Relaxed structures: Rb2AuBi

In Rb2AuBi, every Au atom was replaced by Li, Cu, In or Hg. Each began in the structure of Rb2AuBi, and the atoms and the lattice relaxed within its symmetry.

Rb2AuBi (Cmcm), relaxed in SG4 (VASP):
{"group": "Cmcm", "cell": {"a": 11.189, "b": 7.969, "c": 6.886}, "sites": [["Au", "4a", 0, 0, 0], ["Bi", "4c", 0, 0.2662, 0.75], ["Rb", "8g", 0.1683, 0.3183, 0.25]]}

Rb2LiBi (Cmcm), relaxed in r2SCAN (our DFT code):
{"group": "Cmcm", "cell": {"a": 11.236, "b": 8.938, "c": 6.621}, "sites": [["Bi", "4c", 0, 0.2462, 0.75], ["Li", "4a", 0, 0, 0], ["Rb", "8g", 0.1677, 0.3642, 0.25]]}

Rb2LiBi (Cmcm), relaxed in SG4 (VASP):
{"group": "Cmcm", "cell": {"a": 11.168, "b": 8.854, "c": 6.56}, "sites": [["Bi", "4c", 0, 0.2514, 0.75], ["Li", "4a", 0, 0, 0], ["Rb", "8g", 0.1696, 0.3621, 0.25]]}

Rb2CuBi (Cmcm), relaxed in r2SCAN (our DFT code):
{"group": "Cmcm", "cell": {"a": 11.279, "b": 7.939, "c": 6.812}, "sites": [["Bi", "4c", 0, 0.2429, 0.75], ["Cu", "4a", 0, 0, 0], ["Rb", "8g", 0.1643, 0.3259, 0.25]]}

Rb2CuBi (Cmcm), relaxed in SG4 (VASP):
{"group": "Cmcm", "cell": {"a": 11.224, "b": 7.929, "c": 6.651}, "sites": [["Bi", "4c", 0, 0.2473, 0.75], ["Cu", "4a", 0, 0, 0], ["Rb", "8g", 0.1661, 0.3284, 0.25]]}

Rb2InBi (Cmcm), unstable to distortion according to a learned potential, relaxed in PBEsol (our DFT code):
{"group": "Cmcm", "cell": {"a": 11.265, "b": 9.166, "c": 6.245}, "sites": [["Bi", "4c", 0, 0.3018, 0.75], ["In", "4a", 0, 0, 0], ["Rb", "8g", 0.1773, 0.3469, 0.25]]}

Rb2InBi (Cmcm), unstable to distortion according to a learned potential, relaxed in SG4 (VASP):
{"group": "Cmcm", "cell": {"a": 11.338, "b": 9.132, "c": 6.248}, "sites": [["Bi", "4c", 0, 0.3021, 0.75], ["In", "4a", 0, 0, 0], ["Rb", "8g", 0.1778, 0.346, 0.25]]}

Rb2InBi (Cmcm), unstable to distortion according to a learned potential, relaxed in r2SCAN+SOC (our DFT code):
{"group": "Cmcm", "cell": {"a": 11.236, "b": 9.507, "c": 6.335}, "sites": [["Bi", "4c", 0, 0.2981, 0.75], ["In", "4a", 0, 0, 0], ["Rb", "8g", 0.1769, 0.3491, 0.25]]}

Rb2InBi (Cmcm), unstable to distortion according to a learned potential, relaxed in HSE06 (our DFT code):
{"group": "Cmcm", "cell": {"a": 11.43, "b": 9.467, "c": 6.362}, "sites": [["Bi", "4c", 0, 0.2942, 0.75], ["In", "4a", 0, 0, 0], ["Rb", "8g", 0.1742, 0.3486, 0.25]]}

Rb2HgBi (Cmcm), unstable to distortion according to a learned potential, relaxed in PBEsol (our DFT code):
{"group": "Cmcm", "cell": {"a": 11.117, "b": 8.923, "c": 6.525}, "sites": [["Bi", "4c", 0, 0.2884, 0.75], ["Hg", "4a", 0, 0, 0], ["Rb", "8g", 0.1745, 0.3438, 0.25]]}

Rb2HgBi (Cmcm), unstable to distortion according to a learned potential, relaxed in SG4 (VASP):
{"group": "Cmcm", "cell": {"a": 11.186, "b": 8.933, "c": 6.559}, "sites": [["Bi", "4c", 0, 0.2872, 0.75], ["Hg", "4a", 0, 0, 0], ["Rb", "8g", 0.1745, 0.3437, 0.25]]}

Rb2HgBi (Cmcm), unstable to distortion according to a learned potential, relaxed in r2SCAN+SOC (our DFT code):
{"group": "Cmcm", "cell": {"a": 11.004, "b": 9.187, "c": 6.604}, "sites": [["Bi", "4c", 0, 0.2977, 0.75], ["Hg", "4a", 0, 0, 0], ["Rb", "8g", 0.1763, 0.3434, 0.25]]}

Rb2HgBi (Cmcm), unstable to distortion according to a learned potential, relaxed in HSE06 (our DFT code):
{"group": "Cmcm", "cell": {"a": 11.305, "b": 9.179, "c": 6.706}, "sites": [["Bi", "4c", 0, 0.2827, 0.75], ["Hg", "4a", 0, 0, 0], ["Rb", "8g", 0.1739, 0.3465, 0.25]]}

Rb2InBi (Cmcm), held on the lattice of Rb2AuBi, relaxed in r2SCAN (our DFT code):
{"group": "Cmcm", "cell": {"a": 11.245, "b": 7.95, "c": 7.119}, "sites": [["Bi", "4c", 0, 0.3119, 0.75], ["In", "4a", 0, 0, 0], ["Rb", "8g", 0.1824, 0.3284, 0.25]]}

Rb2InBi (Cmcm), held on the lattice of Rb2AuBi, relaxed in PBEsol (our DFT code):
{"group": "Cmcm", "cell": {"a": 11.143, "b": 7.904, "c": 6.941}, "sites": [["Bi", "4c", 0, 0.3164, 0.75], ["In", "4a", 0, 0, 0], ["Rb", "8g", 0.1829, 0.3272, 0.25]]}

Rb2InBi (Cmcm), held on the lattice of Rb2AuBi, relaxed in SG4 (VASP):
{"group": "Cmcm", "cell": {"a": 11.186, "b": 7.97, "c": 6.885}, "sites": [["Bi", "4c", 0, 0.3166, 0.75], ["In", "4a", 0, 0, 0], ["Rb", "8g", 0.1829, 0.3284, 0.25]]}

Rb2InBi (Cmcm), held on the lattice of Rb2AuBi, relaxed in r2SCAN+SOC (our DFT code):
{"group": "Cmcm", "cell": {"a": 11.222, "b": 7.916, "c": 7.134}, "sites": [["Bi", "4c", 0, 0.3156, 0.75], ["In", "4a", 0, 0, 0], ["Rb", "8g", 0.1845, 0.3273, 0.25]]}

Rb2InBi (Cmcm), held on the lattice of Rb2AuBi, relaxed in HSE06 (our DFT code):
{"group": "Cmcm", "cell": {"a": 11.288, "b": 8.049, "c": 7.115}, "sites": [["Bi", "4c", 0, 0.3076, 0.75], ["In", "4a", 0, 0, 0], ["Rb", "8g", 0.1802, 0.3317, 0.25]]}
